Relaxed structures from a DFT study of the asymmetric 77° grain boundary (3 -1 0)/(1 1 0) in δ-Ni2Si

They can include metastable forms and reference structures, such as a clean host or a free molecule. Learned potentials proposed many of the starting structures, and made any amorphous part.

A form of the boundary (180 Ni and 90 Si atoms), relaxed in r2SCAN:
270
Lattice="7.0088 0 -0.0024 0 12.2336 -0.0033 0.6208 -1.077 33.9768" pbc="T T T"
Ni 5.585 5.189 0.156
Si 2.705 9.256 0.226
Ni 3.934 7.317 0.394
Ni 0.417 9.331 0.426
Si 6.203 7.397 0.614
Ni 2.096 11.478 0.577
Si 0.817 1.451 0.895
Ni 4.928 9.589 0.99
Ni 3.096 1.53 1.101
Ni 6.612 11.721 1.166
Ni 1.423 3.66 1.279
Si 4.315 11.8 1.354
Ni 5.576 1.814 1.582
Si 2.691 5.869 1.647
Ni 3.906 3.942 1.831
Ni 0.42 5.952 1.9
Si 6.198 4.023 2.054
Ni 2.128 8.069 2.127
Ni 4.925 6.236 2.443
Si 0.824 10.263 2.484
Ni 6.622 8.308 2.666
Ni 3.098 10.367 2.713
Ni 1.517 0.282 2.76
Si 4.344 8.449 2.974
Si 2.695 2.457 3.171
Si 6.264 0.514 3.32
Ni 0.439 2.583 3.323
Ni 5.579 10.527 3.293
Ni 3.944 0.458 3.451
Ni 2.054 4.727 3.515
Ni 4.918 2.784 3.74
Si 0.847 6.881 3.998
Ni 6.625 4.941 4.141
Ni 3.125 6.98 4.234
Si 4.296 4.989 4.256
Ni 1.472 9.08 4.386
Ni 5.641 7.239 4.734
Ni 0.457 11.349 4.727
Si 2.752 11.273 4.846
Ni 1.948 1.224 5.025
Ni 3.964 9.331 5.106
Ni 6.446 1.503 5.279
Ni 3.007 3.5 5.443
Si 6.283 9.453 5.365
Si 4.136 1.526 5.553
Si 0.742 3.485 5.588
Ni 5.087 11.511 5.69
Ni 5.442 3.712 5.904
Ni 1.558 5.679 5.858
Ni 4.035 5.752 6.424
Ni 0.494 7.897 6.438
Si 2.741 7.868 6.364
Si 6.345 5.851 6.523
Ni 1.975 10.125 6.708
Si 7.012 -0.125 6.79
Ni 5.037 7.991 7.044
Ni 3.227 0.016 7.064
Ni 0.937 1.926 7.205
Ni 5.355 1.703 7.405
Si 4.226 10.092 7.565
Ni 2.255 4.076 7.73
Ni 6.602 9.923 7.723
Ni 6.762 3.913 7.929
Si 4.469 3.756 7.958
Ni 0.784 6.176 8.312
Si 2.747 1.768 8.393
Si 3.041 6.3 8.358
Ni 1.242 -0.093 8.564
Ni 1.812 8.424 8.64
Ni 5.355 11.895 8.627
Ni 5.283 5.843 8.692
Si 6.527 7.949 9.05
Si 6.823 1.757 9.253
Ni 4.229 8.059 9.341
Ni 3.188 10.608 9.506
Ni 4.495 1.941 9.649
Si 1.11 4.399 9.736
Si 0.886 10.309 9.683
Ni 3.446 4.375 9.909
Ni 5.669 9.977 10.161
Ni 5.911 3.881 10.288
Ni 2.431 0.608 10.521
Ni 2.394 6.656 10.518
Ni 6.892 6.173 10.703
Si 4.588 -0.183 10.84
Ni 6.906 -0.023 10.756
Si 4.648 5.971 10.958
Si 2.951 8.853 10.99
Ni 0.639 8.514 11.12
Ni 0.725 2.413 11.26
Si 3.036 2.593 11.29
Ni 5.19 8.054 11.693
Ni 5.338 1.913 11.848
Ni 1.744 10.752 11.829
Ni 1.741 4.616 11.937
Ni 4.268 4.157 12.349
Si 6.507 10.079 12.331
Ni 4.216 10.283 12.275
Si 6.539 3.924 12.488
Si 1.118 0.6 12.631
Si 1.116 6.754 12.583
Ni 3.413 0.427 12.803
Ni 3.39 6.515 12.814
Ni 5.893 -0.097 13.128
Ni 5.921 6.056 13.115
Ni 2.378 8.76 13.292
Ni 2.369 2.653 13.463
Ni 6.892 8.293 13.738
Ni 6.908 2.118 13.852
Si 4.605 8.126 13.882
Si 4.611 1.994 13.971
Si 3.005 10.836 14.129
Si 3.012 4.739 14.171
Ni 0.726 10.709 14.193
Ni 0.742 4.574 14.292
Ni 5.268 10.215 14.619
Ni 5.265 4.105 14.67
Ni 1.757 0.68 14.894
Ni 1.735 6.825 14.864
Ni 4.231 0.173 15.293
Ni 4.234 6.331 15.264
Si 6.526 0.052 15.367
Si 6.514 6.161 15.373
Si 1.102 8.924 15.573
Si 1.112 2.768 15.668
Ni 3.381 8.767 15.694
Ni 3.392 2.621 15.787
Ni 5.87 8.256 16.089
Ni 5.867 2.135 16.163
Ni 2.374 4.857 16.392
Ni 2.35 10.97 16.358
Ni 6.893 10.478 16.743
Ni 6.896 4.361 16.77
Si 4.608 10.337 16.837
Si 4.622 4.181 16.902
Si 3.011 0.81 17.14
Si 2.996 6.966 17.075
Ni 0.725 0.67 17.234
Ni 0.722 6.786 17.207
Ni 5.268 0.177 17.618
Ni 5.244 6.29 17.585
Ni 1.751 9.013 17.814
Ni 1.748 2.891 17.888
Ni 4.226 8.526 18.189
Ni 4.237 2.381 18.283
Si 6.506 8.379 18.308
Si 6.516 2.224 18.404
Si 1.104 4.986 18.604
Si 1.092 11.096 18.61
Ni 3.384 4.816 18.713
Ni 3.388 10.974 18.683
Ni 5.883 4.323 19.113
Ni 5.861 10.467 19.083
Ni 2.353 7.042 19.307
Ni 2.351 0.933 19.357
Ni 6.876 6.573 19.684
Si 4.613 0.311 19.848
Ni 6.892 0.438 19.784
Si 4.606 6.409 19.806
Si 3.007 9.153 20.006
Si 3.013 3.021 20.095
Ni 0.71 9.03 20.125
Ni 0.726 2.854 20.238
Ni 5.249 8.494 20.514
Ni 5.24 2.387 20.684
Ni 1.725 11.244 20.849
Ni 1.697 5.091 20.862
Ni 4.228 4.633 21.163
Ni 4.205 10.72 21.174
Si 6.501 10.548 21.345
Si 6.502 4.393 21.394
Si 1.079 7.223 21.488
Si 1.111 1.068 21.646
Ni 3.35 6.991 21.628
Ni 3.402 0.865 21.702
Ni 5.877 6.531 22.04
Ni 5.874 0.396 22.148
Ni 2.28 9.234 22.129
Ni 2.428 3.093 22.284
Si 4.582 8.555 22.687
Ni 6.893 8.734 22.717
Ni 6.979 2.633 22.857
Si 4.667 2.294 22.986
Si 2.97 5.177 23.019
Si 3.03 11.331 23.137
Ni 0.712 11.171 23.22
Ni 0.726 4.974 23.274
Ni 5.224 4.492 23.458
Ni 5.187 10.539 23.456
Ni 1.707 7.266 23.689
Ni 1.949 1.171 23.816
Ni 4.172 6.773 24.067
Si 6.508 6.748 24.241
Si 6.732 0.838 24.293
Ni 3.123 9.206 24.328
Ni 4.43 0.54 24.47
Ni 3.389 3.089 24.636
Si 0.795 9.39 24.723
Si 1.092 3.199 24.927
Ni 5.806 2.723 25.336
Ni 2.335 5.305 25.285
Ni 2.263 -0.748 25.35
Ni 6.376 11.24 25.412
Si 4.577 4.848 25.619
Si 4.871 9.379 25.583
Ni 6.834 4.972 25.665
Ni 0.857 7.235 26.048
Si 3.149 7.392 26.019
Ni 5.363 7.071 26.247
Ni 1.016 1.225 26.253
Si 3.392 1.056 26.412
Ni 2.263 9.444 26.572
Ni 6.681 9.222 26.772
Ni 2.581 3.156 26.933
Ni 4.391 11.132 26.913
Si 0.606 11.273 27.187
Ni 5.643 1.023 27.269
Ni 7.124 3.251 27.539
Si 1.273 5.296 27.453
Si 4.877 3.279 27.612
Ni 3.583 5.395 27.553
Ni 6.061 5.469 28.119
Ni 2.176 7.435 28.072
Ni 2.531 -0.363 28.287
Si 6.876 7.662 28.388
Si 3.482 9.621 28.424
Ni 4.611 7.647 28.534
Si 1.335 1.694 28.611
Ni 1.172 9.644 28.698
Ni 3.654 1.816 28.871
Ni 5.67 9.923 28.952
Si 4.866 -0.126 29.131
Ni 7.161 -0.202 29.249
Ni 1.977 3.908 29.243
Ni 6.146 2.067 29.591
Ni 4.493 4.168 29.743
Si 3.322 6.158 29.721
Ni 0.993 6.207 29.835
Si 6.771 4.266 29.979
Ni 2.701 8.363 30.236
Ni 5.564 6.42 30.461
Ni 3.674 10.689 30.526
Ni 2.039 0.62 30.684
Ni 7.179 8.564 30.654
Si 1.354 10.633 30.657
Si 4.923 8.69 30.806
Si 3.274 2.698 31.003
Ni 6.101 10.865 31.216
Ni 4.52 0.781 31.264
Ni 0.996 2.839 31.311
Si 6.794 0.884 31.493
Ni 2.693 4.911 31.534
Ni 5.49 3.078 31.85
Si 1.42 7.125 31.923
Ni 7.198 5.195 32.077
Ni 3.712 7.205 32.146
Si 4.927 5.278 32.329
Ni 2.042 9.333 32.395
Si 3.303 -0.653 32.622
Ni 6.195 7.487 32.697
Ni 1.006 -0.574 32.811
Ni 4.522 9.618 32.876
Ni 2.69 1.558 32.987
Si 6.801 9.696 33.082
Ni 5.522 -0.331 33.399
Si 1.415 3.75 33.363
Ni 7.201 1.816 33.55
Ni 3.684 3.83 33.583
Si 4.913 1.892 33.751
Ni 2.033 5.958 33.821

A form of the boundary (156 Ni and 78 Si atoms), relaxed in r2SCAN:
234
Lattice="7.0088 0 0.0071 0 12.2336 -0.0074 0.1328 2.3682 29.5287" pbc="T T T"
Si 4.314 9.261 0.114
Ni 1.455 5.152 0.207
Ni 6.592 9.345 0.293
Ni 3.092 7.322 0.354
Si 0.804 7.383 0.499
Ni 4.955 11.46 0.57
Ni 2.076 9.604 0.889
Si 6.209 1.425 0.978
Ni 3.923 1.493 1.121
Ni 0.436 11.732 1.096
Si 2.703 11.793 1.297
Ni 5.564 3.625 1.368
Si 4.3 5.863 1.701
Ni 1.42 1.768 1.771
Ni 6.601 5.923 1.812
Ni 3.084 3.88 1.98
Ni 4.952 8.088 2.006
Si 0.796 3.964 2.127
Ni 2.061 6.174 2.375
Si 6.205 10.292 2.356
Ni 0.407 8.363 2.537
Ni 3.929 10.36 2.606
Si 2.703 8.421 2.758
Ni 5.627 0.25 2.905
Si 4.315 2.396 3.194
Ni 1.418 10.678 3.157
Ni 3.094 0.466 3.335
Ni 6.584 2.529 3.486
Ni 4.961 4.639 3.565
Si 0.845 0.657 3.767
Si 6.218 6.86 3.866
Ni 3.96 6.983 4.004
Ni 2.147 2.674 4.197
Ni 0.388 4.81 4.224
Si 2.747 4.893 4.205
Ni 5.55 9.155 4.225
Ni 1.431 7.216 4.442
Si 4.333 11.317 4.704
Si 0.797 9.402 4.925
Ni 3.115 9.372 4.852
Ni 6.614 11.396 4.965
Ni 4.719 1.355 5.201
Ni 2.14 11.741 5.441
Si 5.932 3.376 5.536
Ni 5.474 5.645 5.738
Ni 0.335 1.526 5.89
Ni 3.022 6.123 6.028
Ni 3.72 3.718 6.095
Ni 6.545 7.863 6.054
Si 0.799 5.913 6.19
Si 2.617 1.702 6.328
Si 4.29 7.963 6.326
Ni 5.017 10.098 6.55
Ni 1.899 8.154 6.674
Ni 0.523 3.754 7.138
Ni 0.438 10.117 7.054
Si 6.16 12.212 7.103
Si 2.757 10.211 7.166
Ni 3.918 12.239 7.24
Ni 5.426 2.25 7.618
Si 4.319 5.685 7.728
Ni 1.467 12.187 7.787
Ni 6.529 6.026 7.952
Ni 2.03 5.556 8.131
Ni 5.72 8.351 8.31
Si 0.55 1.816 8.519
Ni 2.938 1.833 8.598
Ni 3.304 7.723 8.575
Si 0.963 7.629 8.716
Si 6.224 4.07 9.031
Ni 4.148 10.273 8.966
Si 6.408 10.436 8.994
Ni 3.917 4.027 9.145
Ni 1.627 9.781 9.284
Ni 5.224 12.537 9.411
Ni 1.485 3.647 9.553
Si 2.904 11.998 9.748
Ni 4.976 6.348 9.86
Ni 0.611 12.011 10.126
Ni 0.484 5.835 10.181
Si 2.771 5.677 10.288
Si 4.354 2.223 10.424
Si 4.436 8.528 10.375
Ni 6.646 2.186 10.553
Ni 6.74 8.294 10.562
Ni 2.229 7.841 10.941
Ni 2.094 1.682 10.973
Ni 5.673 10.544 11.156
Ni 5.64 4.382 11.253
Ni 3.156 10.193 11.355
Ni 3.167 3.852 11.631
Si 0.93 9.917 11.59
Si 0.87 3.73 11.738
Ni 4.001 12.496 11.831
Si 6.258 6.511 11.947
Si 6.307 12.61 11.893
Ni 4 6.264 12.136
Ni 1.568 11.977 12.444
Ni 1.503 5.836 12.467
Ni 4.975 8.558 12.632
Ni 5.054 2.404 12.661
Ni 0.505 8.107 12.996
Si 2.819 1.773 13.147
Ni 0.518 1.918 13.086
Si 2.758 7.841 13.189
Si 4.383 10.708 13.273
Si 4.392 4.462 13.479
Ni 6.678 10.494 13.461
Ni 6.669 4.331 13.584
Ni 2.193 9.974 13.802
Ni 2.146 3.855 13.959
Ni 5.633 12.686 14.108
Ni 5.678 6.568 14.187
Ni 3.169 12.198 14.519
Ni 3.163 6.069 14.564
Si 0.882 12.064 14.615
Si 0.896 5.884 14.712
Si 6.275 8.7 14.818
Si 6.289 2.52 14.915
Ni 4.002 2.386 15.011
Ni 4.009 8.515 14.967
Ni 1.494 8.016 15.343
Ni 1.539 1.898 15.422
Ni 5.026 10.729 15.571
Ni 4.979 4.61 15.728
Ni 0.503 10.253 15.947
Ni 0.493 4.09 16.069
Si 2.78 10.122 16.051
Si 2.789 3.876 16.257
Si 4.414 6.742 16.341
Ni 6.654 12.666 16.444
Si 4.353 12.811 16.383
Ni 6.667 6.477 16.534
Ni 2.197 6.026 16.898
Ni 2.118 12.18 16.869
Ni 5.604 2.607 17.086
Ni 5.669 8.747 17.063
Ni 3.172 8.32 17.394
Si 0.864 1.974 17.637
Si 0.914 8.073 17.583
Ni 3.171 2.088 17.699
Si 6.301 10.854 17.792
Si 6.242 4.667 17.94
Ni 4.005 10.732 17.899
Ni 4.016 4.391 18.175
Ni 1.532 10.202 18.277
Ni 1.499 4.04 18.374
Ni 4.943 6.742 18.589
Ni 5.078 12.902 18.557
Ni 0.432 6.289 18.968
Ni 0.526 12.398 18.977
Si 2.818 12.361 19.107
Si 2.736 6.056 19.155
Si 4.401 8.907 19.242
Ni 6.687 8.749 19.349
Ni 6.561 2.573 19.404
Ni 2.196 8.236 19.67
Si 4.267 2.586 19.782
Ni 5.687 10.937 19.977
Ni 1.948 2.047 20.119
Ni 5.544 4.803 20.246
Ni 3.255 10.557 20.385
Si 0.764 4.148 20.536
Si 0.948 10.513 20.499
Ni 3.024 4.311 20.564
Si 6.209 6.955 20.814
Ni 4.234 12.751 20.932
Ni 3.867 6.861 20.955
Si 6.622 12.768 21.011
Ni 1.451 6.233 21.22
Ni 5.141 9.027 21.399
Ni 0.643 8.558 21.578
Ni 5.704 2.397 21.743
Si 2.853 8.899 21.802
Ni 1.746 12.333 21.912
Ni 3.254 2.345 22.29
Si 1.012 2.372 22.427
Si 4.415 4.373 22.364
Ni 6.649 10.83 22.392
Ni 6.734 4.467 22.476
Ni 5.273 6.43 22.856
Ni 2.155 4.486 22.98
Si 2.882 6.621 23.204
Si 4.555 12.882 23.202
Si 6.373 8.671 23.34
Ni 3.452 10.865 23.435
Ni 0.627 6.72 23.476
Ni 4.15 8.461 23.502
Ni 6.837 13.058 23.64
Ni 1.698 8.939 23.792
Si 1.24 11.208 23.995
Ni 5.032 2.842 24.089
Ni 2.453 13.228 24.329
Ni 0.558 3.188 24.565
Si 6.375 5.182 24.605
Ni 4.056 5.212 24.678
Si 2.839 3.267 24.826
Ni 5.741 7.368 25.088
Ni 1.622 5.428 25.305
Si 4.424 9.691 25.325
Ni 6.784 9.774 25.306
Ni 5.024 11.91 25.333
Ni 3.212 7.601 25.526
Si 0.953 7.724 25.664
Si 6.327 13.927 25.763
Ni 2.211 9.945 25.965
Ni 0.588 12.054 26.044
Ni 4.078 14.117 26.195
Si 2.857 12.188 26.336
Ni 5.753 3.906 26.373
Ni 1.545 14.334 26.626
Si 4.469 6.162 26.772
Ni 3.243 4.224 26.924
Ni 6.764 6.221 26.993
Si 0.967 4.292 27.174
Ni 5.11 8.41 27.155
Si 6.376 10.619 27.403
Ni 2.22 6.496 27.524
Ni 4.088 10.704 27.55
Ni 0.571 8.661 27.718
Si 2.872 8.721 27.829
Ni 5.751 12.815 27.759
Si 4.468 2.791 28.233
Ni 1.608 10.959 28.162
Ni 6.736 2.852 28.434
Ni 3.249 13.091 28.409
Ni 5.096 4.98 28.641
Si 0.963 13.159 28.552
Ni 2.217 3.124 28.96
Si 6.368 7.201 29.031
Ni 0.58 5.238 29.237
Ni 4.08 7.262 29.176
Ni 5.717 9.432 29.323
Si 2.858 5.323 29.416

A form of the boundary (156 Ni and 78 Si atoms), relaxed in r2SCAN:
234
Lattice="7.0088 0 0.0055 0 12.2336 0.0069 0.3622 3.1026 29.6099" pbc="T T T"
Si 4.314 9.278 0.116
Ni 1.447 5.15 0.191
Ni 3.091 7.336 0.338
Ni 6.596 9.346 0.286
Si 0.803 7.383 0.502
Ni 4.903 11.488 0.563
Ni 2.102 9.639 0.899
Si 6.188 1.42 0.969
Ni 0.424 11.728 1.092
Ni 3.921 1.531 1.203
Ni 5.563 3.624 1.347
Si 2.683 11.841 1.386
Si 4.296 5.887 1.692
Ni 1.414 1.75 1.757
Ni 6.59 5.93 1.834
Ni 3.091 3.903 1.954
Ni 4.914 8.107 2.03
Si 0.795 3.97 2.105
Ni 2.049 6.247 2.339
Si 6.182 10.288 2.324
Ni 0.404 8.362 2.527
Ni 3.917 10.398 2.656
Si 2.681 8.471 2.826
Ni 5.636 12.477 2.888
Ni 1.382 10.669 3.175
Si 4.315 2.452 3.28
Ni 3.107 0.513 3.448
Ni 6.593 2.549 3.46
Ni 5.021 4.69 3.529
Si 0.829 0.642 3.76
Si 6.19 6.905 3.895
Ni 2.064 2.746 4.087
Si 2.778 4.95 4.07
Ni 3.932 7.006 4.073
Ni 0.438 4.897 4.191
Ni 5.591 9.199 4.211
Ni 1.404 7.224 4.48
Si 4.34 11.312 4.751
Ni 3.17 9.311 4.932
Si 0.842 9.424 5.011
Ni 6.617 11.406 5.014
Ni 5.022 1.305 5.187
Ni 2.116 11.611 5.482
Ni 3.938 3.546 5.578
Si 6.276 3.469 5.558
Ni 5.385 5.676 5.734
Ni 0.495 1.507 5.877
Ni 2.924 5.899 6.044
Si 2.766 1.614 6.081
Ni 6.487 7.945 6.102
Si 0.589 5.93 6.255
Ni 5.016 10.059 6.54
Si 4.281 7.727 6.601
Ni 1.953 8.065 6.684
Ni 1.409 3.605 6.922
Ni 4 12.266 7.113
Si 6.252 12.321 7.121
Ni 0.471 10.104 7.17
Si 2.803 10.161 7.247
Ni 5.876 2.559 7.64
Si 3.542 4.437 7.598
Ni 1.585 12.259 7.829
Ni 6.147 6.352 7.983
Ni 1.78 5.945 8.135
Ni 3.285 2.103 8.355
Ni 5.645 8.689 8.408
Si 0.942 2.015 8.623
Si 6.957 4.431 8.712
Si 0.814 7.999 8.664
Ni 3.24 8.029 8.727
Ni 4.153 10.617 9.018
Si 6.462 10.747 9.072
Ni 5.261 12.851 9.321
Ni 4.762 4.402 9.36
Ni 1.674 10.099 9.409
Ni 2.056 3.978 9.492
Si 2.952 12.354 9.821
Ni 5.13 6.813 10.021
Ni 0.643 12.396 10.138
Si 2.998 6.054 10.182
Ni 0.608 6.167 10.212
Si 4.34 2.496 10.444
Ni 6.66 2.688 10.367
Si 4.45 8.908 10.457
Ni 6.795 8.721 10.605
Ni 2.123 2.056 10.967
Ni 2.25 8.179 11.031
Ni 5.748 10.982 11.23
Ni 5.83 4.833 11.442
Ni 3.228 10.554 11.437
Ni 3.339 4.235 11.644
Si 1.02 4.115 11.671
Si 0.998 10.295 11.669
Ni 4.062 12.869 11.871
Si 6.378 13.105 11.851
Si 6.385 6.936 11.987
Ni 4.079 6.646 12.195
Ni 1.6 6.197 12.508
Ni 1.621 12.368 12.467
Ni 5.17 2.774 12.654
Ni 5.076 8.939 12.68
Ni 0.625 2.328 13.106
Ni 0.602 8.492 13.064
Si 2.918 2.156 13.167
Si 2.851 8.224 13.234
Si 4.468 11.085 13.336
Si 4.544 4.847 13.51
Ni 6.757 10.871 13.523
Ni 6.829 4.68 13.657
Ni 2.277 10.374 13.85
Ni 2.295 4.227 13.982
Ni 5.734 13.064 14.117
Ni 5.798 6.935 14.216
Ni 3.291 6.448 14.606
Si 0.974 12.475 14.644
Ni 3.26 12.596 14.574
Si 1.029 6.275 14.732
Si 6.366 9.078 14.876
Ni 4.134 2.757 15.034
Si 6.42 2.878 14.963
Ni 4.104 8.905 15.001
Ni 1.596 8.418 15.392
Ni 1.66 2.289 15.491
Ni 5.1 11.126 15.626
Ni 5.118 4.979 15.757
Ni 0.565 10.673 15.951
Ni 0.637 4.482 16.085
Si 2.85 10.506 16.098
Si 2.926 4.268 16.271
Si 4.543 7.129 16.374
Si 4.477 13.197 16.441
Ni 6.792 6.86 16.544
Ni 6.769 13.025 16.502
Ni 2.318 6.414 16.928
Ni 2.224 12.579 16.954
Ni 5.773 2.985 17.141
Ni 5.794 9.156 17.1
Ni 3.315 8.707 17.413
Si 1.009 8.417 17.621
Ni 3.332 2.484 17.737
Si 1.016 2.248 17.757
Si 6.396 5.058 17.939
Si 6.375 11.238 17.937
Ni 4.055 11.118 17.963
Ni 4.166 4.799 18.171
Ni 1.565 10.52 18.166
Ni 1.647 4.371 18.378
Ni 5.144 7.174 18.577
Ni 5.271 13.297 18.64
Ni 0.6 6.632 19.003
Si 2.944 6.445 19.151
Ni 0.734 12.665 19.24
Si 3.054 12.857 19.164
Ni 6.786 9.186 19.396
Si 4.396 9.299 19.426
Ni 6.751 2.957 19.469
Ni 2.264 8.539 19.587
Si 4.442 2.999 19.787
Ni 5.338 11.375 20.115
Ni 5.72 5.253 20.199
Ni 2.632 10.951 20.248
Ni 2.133 2.502 20.287
Si 0.932 4.606 20.536
Ni 3.241 4.735 20.59
Ni 4.154 7.324 20.881
Si 6.58 7.354 20.944
Si 0.437 10.921 20.896
Si 6.452 13.338 20.985
Ni 1.749 6.664 21.2
Ni 4.11 13.25 21.253
Ni 5.614 9.408 21.473
Ni 1.248 9.001 21.625
Ni 5.809 3.094 21.778
Si 3.852 10.916 22.01
Ni 1.519 12.794 21.968
Si 4.591 5.192 22.361
Ni 6.923 5.249 22.438
Si 1.142 3.032 22.487
Ni 3.394 3.087 22.494
Ni 5.986 11.748 22.686
Ni 5.441 7.288 22.924
Si 3.113 7.626 23.007
Ni 2.378 5.294 23.068
Si 6.806 9.423 23.353
Ni 0.908 7.408 23.505
Si 4.628 13.739 23.527
Ni 4.471 9.454 23.564
Ni 6.899 13.846 23.731
Ni 2.009 9.677 23.873
Ni 3.457 11.807 24.03
Ni 5.278 3.742 24.125
Si 1.118 11.884 24.05
Ni 2.373 14.048 24.421
Ni 0.777 3.947 24.593
Si 6.553 5.929 24.597
Ni 4.224 6.042 24.675
Si 3.054 4.041 24.857
Ni 5.99 8.129 25.128
Ni 1.803 6.154 25.397
Ni 6.956 10.456 25.417
Ni 3.462 8.347 25.535
Si 4.616 10.403 25.538
Ni 5.33 12.607 25.52
Si 1.204 8.447 25.712
Si 6.565 14.711 25.848
Ni 2.373 10.663 26.079
Ni 0.801 12.804 26.148
Ni 4.287 14.84 26.159
Si 3.079 12.901 26.328
Ni 6.012 4.684 26.433
Ni 1.758 2.876 26.72
Si 4.713 6.882 26.782
Ni 3.477 4.955 26.952
Ni 6.99 6.991 27.08
Si 1.212 5.065 27.284
Ni 5.345 9.105 27.269
Si 6.6 11.383 27.503
Ni 2.481 7.246 27.578
Ni 4.303 11.45 27.653
Ni 0.804 9.423 27.774
Si 3.098 9.466 27.916
Ni 5.98 13.602 27.851
Si 4.711 3.512 28.222
Ni 1.831 11.729 28.261
Ni 3.474 13.822 28.405
Ni 6.97 3.625 28.515
Si 1.206 13.933 28.639
Ni 5.292 5.714 28.709
Ni 2.491 3.865 29.045
Si 6.592 7.969 29.106
Ni 0.798 6.007 29.322
Ni 4.303 8.017 29.27
Ni 5.947 10.203 29.417
Si 3.08 6.075 29.492
